Relaxed structures: Pnma BaSi2O5(100) on P42/n Ag4SiO4(101)

2 cells of BaSi2O5(100) on 1 of Ag4SiO4(101), with [010] along [010]; the film is strained by −3.4% and −4.5% in the plane and +3.2% along its normal. The learned potential PET-MAD placed the film on the substrate, for up to three pairs of terminations. DFT then relaxed up to 6 Å on each side of the interface, with the rest of the substrate held and the rest of the film rigid, and the same atoms of each slab alone.

The interface (48 Ag, 12 Ba, 108 O and 36 Si atoms), relaxed in r2SCAN+rVV10:
204
Lattice="7.3961 0 0 0 8.7504 0 0 0 57.6" pbc="T T F"
O 0.759 3.264 7.13
Ag 1.616 1.443 7.314
Ag 5.052 5.008 7.364
O 2.464 8.317 7.484
O 4.976 0.315 7.985
Ag 4.138 2.467 8.076
Ag 0.98 6.978 8.065
O 7.091 5.389 8.391
Si 0.152 3.791 8.516
Si 3.741 8.165 8.518
O 4.182 6.602 8.653
O 6.176 2.993 8.949
Ag 2.92 4.978 9.218
Ag 6.529 0.443 9.397
O 1.25 3.72 9.744
O 3.211 8.69 10.003
Ag 2.342 1.916 10.113
Ag 6.147 6.161 10.218
Ag 5.088 3.384 10.759
O 0.452 0.692 11.046
Ag 1.316 7.492 11.157
O 2.425 5.73 11.505
Ag 4.534 0.236 11.621
Ag 0.804 4.439 12.045
O 4.966 6.502 11.98
O 6.903 2.802 12.405
Si 0 1.245 12.517
Si 3.698 5.62 12.517
O 4.191 4.064 12.629
O 6.14 0.334 13.037
Ag 2.895 2.44 13.042
Ag 6.593 6.607 13.372
O 1.256 1.167 13.564
Ag 2.408 8.172 13.899
O 3.205 6.187 13.972
Ag 6.106 3.588 14.23
Ag 4.989 0.779 14.758
O 0.493 6.93 15.015
Ag 1.29 4.945 15.088
O 2.442 3.2 15.423
Ag 4.501 6.51 15.615
Ag 0.803 1.926 15.945
O 4.954 4.033 15.95
O 6.903 0.303 16.358
Si 3.698 3.121 16.47
Si 0 7.497 16.47
O 4.191 1.565 16.582
O 6.14 6.585 16.99
Ag 2.895 8.692 16.994
Ag 6.593 4.108 17.325
O 1.256 7.418 17.516
O 3.205 3.688 17.924
Ag 2.408 5.673 17.852
Ag 6.106 1.089 18.182
Ag 4.989 7.03 18.71
Ag 1.29 2.446 19.04
O 0.493 4.431 18.968
O 2.442 0.701 19.376
Ag 4.501 4.011 19.568
O 4.954 1.534 19.902
Ag 0.803 8.178 19.898
O 6.903 6.555 20.31
Si 3.698 0.623 20.422
Si 0 4.998 20.422
O 4.191 7.816 20.534
O 6.14 4.086 20.942
Ag 2.895 6.193 20.947
Ag 6.593 1.609 21.277
O 1.256 4.919 21.469
Ag 2.408 3.174 21.804
O 3.205 1.189 21.877
Ag 6.106 7.341 22.134
Ag 4.989 4.531 22.663
O 0.493 1.933 22.92
Ag 1.29 8.698 22.993
O 2.442 6.953 23.328
Ag 4.501 1.512 23.52
Ag 0.803 5.679 23.85
O 4.954 7.786 23.855
O 6.903 4.056 24.263
Si 0 2.499 24.375
Si 3.698 6.874 24.375
O 4.191 5.317 24.487
Ag 2.92 3.639 24.812
O 6.14 1.592 24.9
Ag 6.633 7.869 25.191
O 1.261 2.4 25.402
Ag 2.488 0.702 25.74
O 3.225 7.428 25.834
Ag 6.004 4.822 26.175
Ag 5.064 1.964 26.689
Ag 1.362 6.23 26.826
O 0.582 8.23 26.799
O 2.406 4.401 27.088
Ag 4.608 7.632 27.388
Ag 0.697 3.154 27.668
O 4.877 5.131 28.062
O 6.906 1.528 28.282
Si 3.528 4.232 28.264
Si 0.036 8.748 28.264
O 4.035 2.676 28.411
O 6.191 7.783 28.733
Ag 2.694 1.182 28.915
Ag 7.075 5.613 28.951
O 1.234 8.533 29.379
O 2.852 4.599 29.716
Ag 2.15 6.65 29.79
Ag 1.274 3.318 30.51
Ba 5.181 4.078 31.038
Ba 5.42 8.55 31.062
O 6.909 6.313 31.39
O 3.799 2.008 31.616
O 7.081 2.279 31.611
O 3.826 6.585 31.687
O 1.669 5.297 32.578
O 1.65 0.876 32.71
Si 0.167 5.889 32.773
Si 3.144 1.457 32.944
Si 3.128 5.923 32.94
Si 0.234 1.607 32.951
O 4 4.633 33.439
O 6.663 4.698 33.429
O 4.023 0.206 33.477
O 6.613 0.435 33.452
O 0.308 6.954 33.995
O 3.04 2.418 34.257
O 0.39 2.559 34.261
O 2.979 6.789 34.317
Si 6.851 8.138 34.697
Si 3.877 3.706 34.775
Si 6.86 3.796 34.768
Si 3.879 8.052 34.812
O 5.387 3.175 35.112
O 5.394 7.504 35.099
O 0.132 8.685 36.016
O 3.237 4.294 36.094
O 0.071 4.413 36.088
O 3.277 8.67 36.135
Ba 1.672 2.017 36.743
Ba 1.672 6.392 36.743
Ba 5.371 4.352 37.897
Ba 5.371 8.727 37.897
O 3.803 2.014 38.55
O 6.96 2.033 38.532
O 3.803 6.39 38.55
O 6.96 6.408 38.532
O 1.675 3.159 39.533
O 1.675 7.534 39.533
Si 0.179 2.602 39.872
Si 3.169 2.599 39.876
Si 0.179 6.977 39.872
Si 3.169 6.974 39.876
O 4.034 3.864 40.413
O 6.716 3.873 40.403
O 4.034 8.239 40.413
O 6.716 8.248 40.403
O 0.332 1.68 41.205
O 3.016 1.682 41.212
O 0.332 6.055 41.205
O 3.016 6.057 41.212
Si 3.876 0.411 41.745
Si 6.867 0.413 41.742
Si 3.876 4.787 41.745
Si 6.867 4.788 41.742
O 5.372 0.967 42.086
O 5.372 5.343 42.086
O 0.107 4.204 43.067
O 3.26 4.218 43.084
O 0.107 8.579 43.067
O 3.26 8.593 43.084
Ba 1.672 2.162 43.721
Ba 1.672 6.537 43.721
Ba 5.372 4.206 44.876
Ba 5.372 8.581 44.876
O 3.782 2.147 45.512
O 6.936 2.163 45.529
O 3.782 6.523 45.512
O 6.936 6.538 45.529
O 1.662 1.004 46.501
O 1.662 5.379 46.501
Si 0.166 1.569 46.849
Si 3.164 1.558 46.839
Si 0.166 5.944 46.849
Si 3.164 5.933 46.839
O 4.03 0.3 47.384
O 6.693 0.318 47.401
O 4.03 4.675 47.384
O 6.693 4.693 47.401
O 0.325 2.504 48.173
O 3.017 2.488 48.168
O 0.325 6.879 48.173
O 3.017 6.863 48.168
Si 3.887 3.76 48.731
Si 6.841 3.769 48.741
Si 3.887 8.135 48.731
Si 6.841 8.144 48.741
O 5.365 3.179 49.037
O 5.365 7.554 49.037
O 0.172 4.316 50.029
O 3.159 4.313 50.015
O 0.172 8.691 50.029
O 3.159 8.688 50.015
Ba 1.669 1.975 50.449
Ba 1.669 6.35 50.449

The strained slab of Pnma BaSi2O5(100) alone (12 Ba, 60 O and 24 Si atoms), relaxed in r2SCAN+rVV10:
96
Lattice="7.3961 0 0 0 8.7504 0 0 0 33.6" pbc="T T F"
Ba 5.374 4.15 7.18
Ba 5.374 8.525 7.18
O 3.879 2.116 7.591
O 6.868 2.114 7.593
O 3.879 6.491 7.591
O 6.868 6.489 7.594
O 1.677 0.965 8.569
O 1.677 5.34 8.569
Si 0.203 1.558 8.877
Si 3.149 1.562 8.876
Si 0.203 5.933 8.877
Si 3.149 5.938 8.876
O 4.035 0.301 9.439
O 6.717 0.293 9.436
O 4.035 4.676 9.439
O 6.716 4.668 9.436
O 0.347 2.478 10.218
O 3.001 2.487 10.214
O 0.347 6.854 10.218
O 3.001 6.862 10.213
Si 3.876 3.737 10.762
Si 6.871 3.733 10.762
Si 3.876 8.112 10.761
Si 6.871 8.108 10.762
O 5.373 3.166 11.095
O 5.373 7.541 11.095
O 0.101 4.327 12.084
O 3.251 4.329 12.085
O 0.101 8.703 12.084
O 3.251 8.704 12.085
Ba 1.675 2.017 12.732
Ba 1.675 6.392 12.732
Ba 5.373 4.351 13.886
Ba 5.373 8.727 13.886
O 3.805 2.014 14.539
O 6.962 2.033 14.522
O 3.805 6.389 14.539
O 6.962 6.408 14.522
O 1.678 3.159 15.523
O 1.678 7.534 15.523
Si 0.181 2.602 15.861
Si 3.171 2.599 15.865
Si 0.181 6.977 15.861
Si 3.171 6.974 15.865
O 4.036 3.863 16.403
O 6.718 3.872 16.393
O 4.036 8.239 16.403
O 6.718 8.248 16.393
O 0.334 1.68 17.194
O 3.018 1.681 17.202
O 0.334 6.055 17.194
O 3.018 6.056 17.202
Si 3.878 0.411 17.735
Si 6.869 0.413 17.731
Si 3.878 4.786 17.735
Si 6.869 4.788 17.731
O 5.374 0.967 18.075
O 5.374 5.342 18.075
O 0.109 4.204 19.056
O 3.263 4.218 19.073
O 0.109 8.579 19.056
O 3.263 8.593 19.073
Ba 1.674 2.162 19.711
Ba 1.674 6.537 19.711
Ba 5.374 4.206 20.865
Ba 5.374 8.581 20.865
O 3.784 2.147 21.502
O 6.938 2.162 21.518
O 3.784 6.522 21.502
O 6.938 6.537 21.518
O 1.664 1.004 22.49
O 1.664 5.379 22.49
Si 0.169 1.569 22.838
Si 3.166 1.558 22.829
Si 0.169 5.944 22.838
Si 3.166 5.933 22.829
O 4.032 0.3 23.374
O 6.695 0.317 23.391
O 4.032 4.675 23.374
O 6.695 4.693 23.391
O 0.327 2.504 24.162
O 3.019 2.488 24.157
O 0.327 6.879 24.162
O 3.019 6.863 24.157
Si 3.889 3.76 24.721
Si 6.844 3.768 24.73
Si 3.889 8.135 24.721
Si 6.844 8.144 24.73
O 5.367 3.178 25.027
O 5.367 7.553 25.027
O 0.174 4.315 26.018
O 3.161 4.313 26.005
O 0.174 8.691 26.018
O 3.161 8.688 26.005
Ba 1.671 1.975 26.438
Ba 1.671 6.35 26.438

The interface (48 Ag, 12 Ba, 108 O and 36 Si atoms), relaxed in r2SCAN+rVV10:
204
Lattice="7.3961 0 0 0 8.7504 0 0 0 57.6" pbc="T T F"
Ag 6.712 8.604 6.552
O 0.667 3.166 6.703
Ag 1.577 1.387 6.887
O 2.452 8.267 7.047
Ag 1.083 6.804 7.536
O 4.871 0.406 7.563
Ag 4.123 2.648 7.718
O 7.098 5.382 7.959
Si 0.122 3.794 8.085
Si 3.706 8.124 8.121
O 4.222 6.611 8.208
O 6.191 2.985 8.614
Ag 2.97 5.006 8.762
Ag 6.347 0.577 9.18
O 1.305 3.734 9.259
O 3.192 8.706 9.583
Ag 2.32 1.918 9.668
Ag 6.059 6.109 9.729
Ag 5.09 3.403 10.39
O 0.46 0.684 10.669
Ag 1.295 7.472 10.78
O 2.426 5.729 11.118
Ag 4.45 0.204 11.299
Ag 0.807 4.42 11.593
O 4.973 6.487 11.574
O 6.903 2.802 12.02
Si 0 1.245 12.132
Si 3.698 5.62 12.132
O 4.191 4.064 12.244
O 6.14 0.334 12.652
Ag 2.895 2.44 12.656
Ag 6.593 6.607 12.987
O 1.256 1.167 13.178
Ag 2.408 8.172 13.514
O 3.205 6.187 13.586
Ag 6.106 3.588 13.844
Ag 4.989 0.779 14.372
O 0.493 6.93 14.63
Ag 1.29 4.945 14.702
O 2.442 3.2 15.038
Ag 4.501 6.51 15.23
Ag 0.803 1.926 15.56
O 4.954 4.033 15.565
O 6.903 0.303 15.972
Si 3.698 3.121 16.084
Si 0 7.497 16.084
O 4.191 1.565 16.196
O 6.14 6.585 16.604
Ag 2.895 8.692 16.609
Ag 6.593 4.108 16.939
O 1.256 7.418 17.131
O 3.205 3.688 17.539
Ag 2.408 5.673 17.467
Ag 6.106 1.089 17.797
Ag 4.989 7.03 18.325
O 0.493 4.431 18.582
Ag 1.29 2.446 18.655
O 2.442 0.701 18.99
Ag 4.501 4.011 19.182
O 4.954 1.534 19.517
Ag 0.803 8.178 19.512
O 6.903 6.555 19.925
Si 3.698 0.623 20.037
Si 0 4.998 20.037
O 4.191 7.816 20.149
O 6.14 4.086 20.557
Ag 2.895 6.193 20.561
Ag 6.593 1.609 20.892
O 1.256 4.919 21.083
Ag 2.408 3.174 21.419
O 3.205 1.189 21.491
Ag 6.106 7.341 21.749
Ag 4.989 4.531 22.277
O 0.493 1.933 22.535
Ag 1.29 8.698 22.607
O 2.442 6.953 22.943
Ag 4.501 1.512 23.135
Ag 0.803 5.679 23.465
O 4.954 7.786 23.469
O 6.903 4.056 23.877
Si 0 2.499 23.989
Si 3.698 6.874 23.989
O 4.191 5.317 24.101
O 6.134 1.603 24.522
Ag 2.912 3.657 24.481
Ag 6.545 7.899 24.915
O 1.263 2.385 25.016
Ag 2.39 0.639 25.346
O 3.237 7.438 25.459
Ag 6.02 4.81 25.699
Ag 5.066 2.018 26.322
Ag 1.279 6.218 26.369
O 0.404 8.171 26.607
O 2.369 4.432 26.76
Ag 4.521 7.737 27.185
Ag 0.715 3.172 27.334
O 4.859 5.284 27.422
O 6.881 1.588 27.927
Si 3.585 4.367 27.883
O 4.055 2.809 28.019
Si 7.339 0.06 28.062
Ag 2.761 1.25 28.338
Ag 6.9 5.566 28.411
O 6.151 7.843 28.677
O 1.284 8.671 29.047
Ag 2.174 6.784 29.05
O 3.011 4.933 29.292
Ag 5.138 7.359 30.477
Ba 2.103 0.193 31.71
Ba 2.227 4.355 31.698
O 3.736 2.356 32.142
O 3.89 6.922 32.122
O 0.683 2.396 32.241
O 0.768 6.777 32.188
O 5.952 5.655 33.145
O 5.906 1.21 33.231
Si 7.371 1.831 33.53
Si 4.437 1.855 33.459
Si 0.049 6.209 33.476
Si 4.506 6.29 33.466
O 0.876 4.919 34.023
O 3.55 5.077 33.991
O 0.869 0.566 34.062
O 3.515 0.653 34.077
O 4.612 2.869 34.729
O 7.295 7.108 34.831
O 4.638 7.233 34.779
O 7.259 2.747 34.878
Si 3.732 4.099 35.305
Si 0.741 4.021 35.369
Si 0.746 8.378 35.381
Si 3.728 8.447 35.369
O 2.258 3.488 35.665
O 2.253 7.829 35.718
O 4.363 4.684 36.629
O 0.109 0.22 36.7
O 4.362 0.276 36.694
O 0.131 4.626 36.695
Ba 5.937 2.33 37.332
Ba 5.937 6.705 37.332
Ba 2.238 0.289 38.486
Ba 2.238 4.665 38.486
O 0.649 2.346 39.121
O 3.806 2.327 39.139
O 0.649 6.721 39.121
O 3.806 6.702 39.139
O 5.934 3.472 40.122
O 5.934 7.847 40.122
Si 0.034 2.915 40.461
Si 4.44 2.912 40.465
Si 0.034 7.29 40.461
Si 4.44 7.287 40.465
O 0.893 4.185 40.992
O 3.575 4.176 41.002
O 0.893 8.56 40.992
O 3.575 8.552 41.002
O 4.593 1.994 41.801
O 7.277 1.993 41.794
O 4.593 6.37 41.801
O 7.277 6.368 41.794
Si 0.742 0.726 42.33
Si 3.733 0.724 42.334
Si 0.742 5.101 42.33
Si 3.733 5.099 42.334
O 2.237 1.28 42.675
O 2.237 5.655 42.675
O 0.106 0.141 43.656
O 4.349 0.155 43.673
O 0.106 4.517 43.656
O 4.349 4.53 43.673
Ba 5.937 2.474 44.31
Ba 5.937 6.85 44.31
Ba 2.237 0.143 45.464
Ba 2.237 4.519 45.464
O 0.673 2.475 46.117
O 3.827 2.46 46.101
O 3.827 6.835 46.101
O 0.673 6.851 46.117
O 5.947 1.317 47.089
O 5.947 5.692 47.089
Si 0.046 1.882 47.438
Si 4.445 1.871 47.428
Si 4.445 6.246 47.428
Si 0.046 6.257 47.438
O 0.916 0.63 47.99
O 3.579 0.613 47.973
O 0.916 5.006 47.99
O 3.579 4.988 47.973
O 4.592 2.801 48.757
O 7.284 2.817 48.762
O 4.592 7.176 48.757
O 7.284 7.192 48.762
Si 0.768 4.082 49.33
Si 3.722 4.073 49.32
Si 3.722 8.448 49.32
Si 0.768 8.457 49.33
O 2.244 3.491 49.626
O 2.244 7.867 49.626
O 0.041 0.253 50.617
O 4.45 0.251 50.604
O 0.041 4.628 50.617
O 4.45 4.626 50.604
Ba 5.94 2.288 51.038
Ba 5.94 6.663 51.038
